Relaxed crystal structures

BaB4O7 (R32), relaxed in r2SCAN:
{"group": "R32", "cell": {"a": 4.601, "c": 22.779}, "sites": [["Ba", "3a", 0, 0, 0], ["B", "6c", 0, 0, 0.4398], ["B", "6c", 0, 0, 0.2473], ["O", "3b", 0, 0, 0.5], ["O", "18f", 0.4224, 0.42, 0.0805]]}
